Relaxed surfaces of Th2NiSnF4 (R3m)

Miller indices refer to the conventional cell with roughly a = 4.2 Å, c = 24.0 Å. A slab's termination, or an adsorbate's site, needn't be the most stable one. Unless it was free, the lattice is the bulk crystal's, which may come from another functional.

A (0001) slab (16 F, 4 Ni, 4 Sn and 8 Th atoms), relaxed in r2SCAN with the first 12 atoms held:
32
Lattice="4.2728 0 0 0 7.4007 0 0 0 30.6204" pbc="T T F"
Th 0 2.467 13.476
Th 2.136 6.167 13.476
F 2.136 1.233 14.093
F 0 4.934 14.093
F 0 0 14.729
F 2.136 3.7 14.729
F 0 2.467 15.891
F 2.136 6.167 15.891
F 2.136 1.233 16.904
F 0 4.934 16.904
Th 0 0 17.172
Th 2.136 3.7 17.172
F 1.807 3.584 7.894
F 0.329 7.284 7.894
F 4.078 2.405 8.772
F 2.331 6.105 8.772
Th 1.958 1.244 9.078
Th 0.178 4.945 9.078
Sn 2.176 3.699 11.279
Sn 4.233 7.4 11.279
Ni 2.097 1.234 11.688
Ni 0.039 4.934 11.688
Sn 4.239 2.468 19.339
Sn 2.17 6.168 19.339
Ni 0.02 0.003 19.836
Ni 2.116 3.703 19.836
Th 1.966 1.204 21.591
Th 0.171 4.904 21.591
F 4.036 0.12 22.229
F 2.374 3.82 22.229
F 0.307 2.597 22.635
F 1.83 6.297 22.635

A (10-17) slab (20 F, 5 Ni, 5 Sn and 10 Th atoms), relaxed in r2SCAN with the first 12 atoms held:
40
Lattice="4.2728 0 0 -2.1364 11.826 0 0 0 27.6668" pbc="T T F"
F 0 1.598 11.624
Th 2.136 2.682 12.271
Ni 0 7.192 12.867
Th 0 10.181 13.284
F 2.136 11.503 13.676
F 0 2.707 14.049
F 2.136 1.012 14.055
Sn 2.136 7.774 14.05
F 2.136 4.299 14.153
Th 0 5.383 14.8
Ni 2.136 9.894 15.396
Th 0 1.056 15.813
F 2.136 5.715 7.346
Ni 0 1.701 8.017
Th 0 4.981 8.287
Sn 2.136 2.479 8.881
F 0 7.188 9.039
F 0 10.997 9.119
F 2.136 9.356 9.205
Th 2.136 11.73 9.745
Ni 2.136 4.645 10.197
Th 2.136 7.591 10.697
F 0 8.836 11.122
Sn 0 5.081 11.509
F 2.136 0.079 11.574
F 2.136 10.168 11.65
F 2.136 2.426 16.268
F 2.136 5.294 16.472
Sn 0 10.499 16.503
F 0 3.688 16.614
F 0 6.914 16.713
Th 2.136 8.011 17.443
Ni 2.136 0.83 17.905
Th 2.136 3.831 18.305
F 0 4.681 18.917
F 2.136 6.2 18.857
F 0 8.298 18.895
Sn 0 1.385 19.321
F 2.136 9.595 19.387
Th 0 10.787 19.534

A (10-17) slab (20 F, 5 Ni, 5 Sn and 10 Th atoms), relaxed in r2SCAN with the first 12 atoms held:
40
Lattice="4.2728 0 0 -2.1364 11.826 0 0 0 27.6668" pbc="T T F"
F 0 1.598 11.624
Th 2.136 2.682 12.271
Ni 0 7.192 12.867
Th 0 10.181 13.284
F 2.136 11.503 13.676
F 0 2.707 14.049
F 2.136 1.012 14.055
Sn 2.136 7.774 14.05
F 2.136 4.299 14.153
Th 0 5.383 14.8
Ni 2.136 9.894 15.396
Th 0 1.056 15.813
F 2.136 5.705 7.215
Ni 0 1.7 7.992
Th 0 5.077 8.252
Sn 2.136 2.515 8.89
F 0 7.254 9.019
F 0 11.017 9.118
F 2.136 9.383 9.207
Th 2.136 11.726 9.756
Ni 2.136 4.711 10.145
Th 2.136 7.585 10.693
F 0 8.846 11.13
Sn 0 5.076 11.495
F 2.136 0.084 11.567
F 2.136 10.185 11.653
F 2.136 2.424 16.268
F 2.136 5.293 16.473
Sn 0 10.498 16.504
F 0 3.686 16.614
F 0 6.912 16.715
Th 2.136 8.01 17.444
Ni 2.136 0.829 17.906
Th 2.136 3.829 18.306
F 0 4.68 18.917
F 2.136 6.199 18.858
F 0 8.297 18.896
Sn 0 1.384 19.322
F 2.136 9.595 19.387
Th 0 10.785 19.535

A (1 0 -1 10) slab (24 F, 6 Ni, 6 Sn and 12 Th atoms), relaxed in r2SCAN with the first 22 atoms held:
48
Lattice="4.2728 0 0 0 14.7461 0 0 0 28.0751" pbc="T T F"
F 2.136 2.679 11.873
Th 0 13.006 11.866
Ni 0 9.99 11.968
F 2.136 14.376 12.025
F 0 1.01 12.169
Th 2.136 5.445 12.154
Sn 2.136 10.767 13.033
F 2.136 7.361 13.73
Th 2.136 1.355 13.894
F 0 5.774 13.901
Ni 2.136 13.085 13.996
F 0 2.725 14.053
F 2.136 4.106 14.197
Th 0 8.54 14.181
Sn 0 13.862 15.061
F 0 10.456 15.758
Th 0 4.45 15.922
F 2.136 8.869 15.929
Ni 0 1.435 16.023
F 2.136 5.821 16.081
F 0 7.201 16.225
Th 2.136 11.635 16.209
F 2.136 7.548 6.742
Th 0 7.026 7.82
F 0 9.307 8.083
Ni 0 3.731 8.181
Sn 2.136 4.666 8.861
F 2.136 1.39 9.56
Ni 2.136 7.033 9.783
Th 2.136 9.995 9.917
F 0 11.194 9.851
F 0 14.498 10.023
Th 0 2.168 10.106
F 2.136 12.381 10.43
Sn 0 7.664 10.994
F 0 4.282 11.716
Sn 2.136 2.223 17.004
F 2.136 13.605 17.665
Th 2.136 7.682 17.915
Ni 2.136 4.585 18.023
F 2.136 10.092 18.041
F 0 12.302 18.029
Th 0 14.628 18.221
F 0 8.585 18.35
Sn 0 5.382 19.311
F 2.136 0.329 19.723
Th 2.136 2.996 19.928
F 0 1.794 19.98

A (1 0 -1 10) slab (24 F, 6 Ni, 6 Sn and 12 Th atoms), relaxed in r2SCAN with the first 22 atoms held:
48
Lattice="4.2728 0 0 0 14.7461 0 0 0 28.0751" pbc="T T F"
F 2.136 2.679 11.873
Th 0 13.006 11.866
Ni 0 9.99 11.968
F 2.136 14.376 12.025
F 0 1.01 12.169
Th 2.136 5.445 12.154
Sn 2.136 10.767 13.033
F 2.136 7.361 13.73
Th 2.136 1.355 13.894
F 0 5.774 13.901
Ni 2.136 13.085 13.996
F 0 2.725 14.053
F 2.136 4.106 14.197
Th 0 8.54 14.181
Sn 0 13.862 15.061
F 0 10.456 15.758
Th 0 4.45 15.922
F 2.136 8.869 15.929
Ni 0 1.435 16.023
F 2.136 5.821 16.081
F 0 7.201 16.225
Th 2.136 11.635 16.209
F 2.136 7.542 6.648
Th 0 7.114 7.78
F 0 9.375 8.048
Ni 0 3.722 8.142
Sn 2.136 4.696 8.866
F 2.136 1.407 9.564
Ni 2.136 7.081 9.731
Th 2.136 9.997 9.914
F 0 11.206 9.867
F 0 14.519 10.019
Th 0 2.172 10.117
F 2.136 12.398 10.437
Sn 0 7.658 10.983
F 0 4.274 11.706
Sn 2.136 2.224 17.003
F 2.136 13.606 17.665
Th 2.136 7.681 17.915
Ni 2.136 4.584 18.025
F 2.136 10.095 18.039
F 0 12.307 18.035
Th 0 14.629 18.222
F 0 8.587 18.348
Sn 0 5.383 19.311
F 2.136 0.332 19.726
Th 2.136 2.995 19.93
F 0 1.796 19.981

A (0001) slab (32 F, 8 Ni, 8 Sn and 16 Th atoms), relaxed in r2SCAN with the first 24 atoms held:
64
Lattice="7.4007 0 0 0 8.5456 0 0 0 30.6204" pbc="T T F"
Th 2.467 0 13.476
Th 6.167 2.136 13.476
Th 2.467 4.273 13.476
Th 6.167 6.409 13.476
F 4.934 0 14.093
F 1.233 2.136 14.093
F 4.934 4.273 14.093
F 1.233 6.409 14.093
F 0 0 14.729
F 3.7 2.136 14.729
F 0 4.273 14.729
F 3.7 6.409 14.729
F 2.467 0 15.891
F 6.167 2.136 15.891
F 2.467 4.273 15.891
F 6.167 6.409 15.891
F 4.934 0 16.904
F 1.233 2.136 16.904
F 4.934 4.273 16.904
F 1.233 6.409 16.904
Th 0 0 17.172
Th 3.7 2.136 17.172
Th 0 4.273 17.172
Th 3.7 6.409 17.172
F 3.584 2.466 7.894
F 7.286 3.943 7.895
F 3.585 6.738 7.895
F 7.285 8.215 7.894
F 2.405 0.195 8.772
F 6.106 1.941 8.771
F 2.406 4.468 8.772
F 6.106 6.214 8.772
Th 1.245 2.315 9.079
Th 4.945 4.094 9.079
Th 1.245 6.588 9.079
Th 4.945 8.367 9.079
Sn -0.001 0.04 11.279
Sn 3.7 2.097 11.279
Sn -0.001 4.313 11.279
Sn 3.699 6.369 11.28
Ni 1.234 2.175 11.689
Ni 4.934 4.234 11.689
Ni 1.234 6.448 11.689
Ni 4.934 8.506 11.689
Sn 6.184 2.136 19.308
Sn 2.461 0.042 19.361
Sn 2.461 4.231 19.361
Sn 6.161 6.409 19.357
Ni 3.738 2.136 19.83
Ni 7.391 4.281 19.83
Ni 3.678 6.409 19.777
Ni 7.391 8.538 19.83
Th 1.349 6.409 21.498
Th 4.948 0.038 21.578
Th 4.948 4.235 21.578
Th 1.104 2.136 21.712
F 3.563 2.137 22.22
F 0.027 4.448 22.305
F 0.027 8.37 22.305
F 6.085 2.136 22.481
F 2.902 4.942 22.6
F 5.332 6.409 22.568
F 2.902 7.876 22.599
F 1.255 2.136 23.798
